Relaxed structures from a DFT study of an adlayer of NH2 on Al/Ni-terminated NiAl(110)

They can include metastable forms and reference structures, such as a clean host or a free molecule. Learned potentials proposed many of the starting structures, and made any amorphous part.

A slab (Al32H28N14Ni32), relaxed in rev-vdW-DF2 with the first 32 atoms held:
106
Lattice="9.9787 0 0 -3.3262 9.408 0 0 0 22.5" pbc="T T F"
Ni 0 0 6
Al 2.495 0 6
Ni 4.989 0 6
Al 7.484 0 6
Al -0.832 2.352 6
Ni 1.663 2.352 6
Al 4.158 2.352 6
Ni 6.652 2.352 6
Ni -1.663 4.704 6
Al 0.832 4.704 6
Ni 3.326 4.704 6
Al 5.821 4.704 6
Al -2.495 7.056 6
Ni 0 7.056 6
Al 2.495 7.056 6
Ni 4.989 7.056 6
Al 0.832 1.176 8.037
Ni 3.326 1.176 8.037
Al 5.821 1.176 8.037
Ni 8.316 1.176 8.037
Ni 0 3.528 8.037
Al 2.495 3.528 8.037
Ni 4.989 3.528 8.037
Al 7.484 3.528 8.037
Al -0.832 5.88 8.037
Ni 1.663 5.88 8.037
Al 4.158 5.88 8.037
Ni 6.653 5.88 8.037
Ni -1.663 8.232 8.037
Al 0.832 8.232 8.037
Ni 3.326 8.232 8.037
Al 5.821 8.232 8.037
Ni 5 7.052 9.912
Al 2.558 0.03 10.046
Ni 5.015 0.04 10.035
Al -0.816 2.36 9.981
Al 4.155 2.367 10.015
Al 0.839 4.68 9.976
Ni 3.354 4.727 10.037
Al 5.831 4.672 10.021
Al 2.476 7.066 9.97
Ni 8.291 4.715 10.144
Al -2.479 7.064 10.063
Ni 6.646 9.348 10.103
Ni 6.649 2.257 10.202
Al 4.175 9.361 10.173
Ni -0.02 7.046 10.272
Ni 1.597 2.201 10.425
Ni 1.697 5.847 11.832
Ni 8.658 1.237 11.937
Ni 5.053 3.5 11.921
Ni 0.007 3.619 11.872
Ni -1.676 8.434 11.927
Ni 3.727 1.168 11.997
Ni 6.75 5.747 11.96
Al 2.632 3.595 12.121
H 4.672 5.736 12.084
Ni 6.179 0.326 12.2
Al 7.443 3.314 12.3
Al -0.899 5.939 12.33
Al 3.308 7.464 12.437
Al 0.752 8.213 12.386
Al 5.939 8.315 12.449
N 5 6.578 12.626
Al 1.292 1.447 12.9
N -0.106 4.673 13.559
H 5.048 6.345 13.62
N -0.453 1.572 13.669
N 2.578 6.197 13.656
N 7.737 6.26 13.707
N -1.761 9.21 13.774
N 2.049 3.007 13.917
N 4.826 3.873 13.858
N 4.028 1.235 13.999
H 0.738 5.091 13.957
H -2.323 7.232 13.994
N 6.532 0.62 14.109
H -0.561 2.502 14.061
H 5.374 4.686 14.145
H 3.183 5.518 14.115
H 7.538 0.732 14.227
H 3.888 4.013 14.231
H -0.886 8.891 14.217
H 4.24 0.272 14.256
N 7.269 3.235 14.313
H 1.249 3.537 14.254
H -0.75 4.439 14.319
H 1.858 6.561 14.291
N 0.564 7.842 14.344
H 9.385 0.848 14.393
N 5.684 8.354 14.433
H -2.553 9.016 14.405
H 3.143 1.345 14.49
Al 5.552 2.237 14.62
H 7.797 5.693 14.556
H 2.664 2.854 14.718
H -0.13 7.158 14.657
H 2.927 9.253 14.722
H 7.1 4.128 14.781
H 4.731 8.473 14.781
H 7.984 2.762 14.867
H 6.028 7.521 14.918
H 1.158 8.065 15.147
N 5.327 2.318 16.451
H 4.713 1.697 16.973
H 5.961 2.76 17.114
